Relaxed point defects in Lu2AgZn (Fm-3m)

Each is one defect in a periodic cell, named by the atoms that it adds and removes. Nearby atoms may have rearranged, and its site needn't be the most stable one. Unless it was free, the lattice is the bulk crystal's, which may come from another functional.

One Zn vacancy (Ag12Lu24Zn11), relaxed in r2SCAN:
47
Lattice="0 7.0078 -7.0078 0 -7.0078 -7.0078 -10.5117 0 10.5117" pbc="T T T"
Lu -1.759 -1.75 -8.767
Lu -1.745 1.75 -8.752
Ag -3.47 -3.504 -7.005
Zn -0.044 -3.504 -7.004
Zn -3.506 0 -7.007
Lu -1.752 -5.267 -5.256
Lu -5.263 -1.765 -5.262
Lu -1.752 -1.741 -5.256
Lu -5.253 1.747 -5.254
Lu -1.752 1.758 -5.256
Lu -1.752 5.25 -5.256
Ag -7.026 -3.504 -3.48
Zn -3.46 -3.504 -3.507
Ag -0.034 -3.504 -3.507
Ag -10.498 0.001 -3.504
Zn -7.008 0 -3.504
Ag -3.518 -0.001 -3.504
Zn -3.527 3.504 -3.503
Lu -5.249 -5.255 -1.758
Lu -5.249 -1.753 -1.758
Lu -8.763 -1.747 -1.753
Lu -1.759 1.75 -1.76
Lu -1.745 -1.75 -1.744
Lu -8.753 1.765 -1.746
Lu -5.264 1.76 -1.74
Lu -5.264 5.248 -1.74
Ag -7.008 -6.98 0
Ag -10.503 -3.504 0
Zn -7.008 -3.504 0
Ag -3.513 -3.504 0
Zn -10.51 0 -0.001
Ag -7.008 -0.028 0
Zn -3.506 0 0.001
Lu -8.751 1.76 1.74
Lu -5.263 1.765 1.746
Lu -8.751 5.248 1.74
Lu -8.767 -5.255 1.758
Lu -8.767 -1.753 1.758
Lu -5.253 -1.747 1.753
Ag -6.989 -3.504 3.48
Ag -10.498 -0.001 3.504
Zn -7.008 0 3.504
Ag -3.518 0.001 3.504
Zn -10.489 3.504 3.503
Lu -8.753 -1.765 5.262
Lu -8.763 1.747 5.254
Zn -10.51 0 7.007
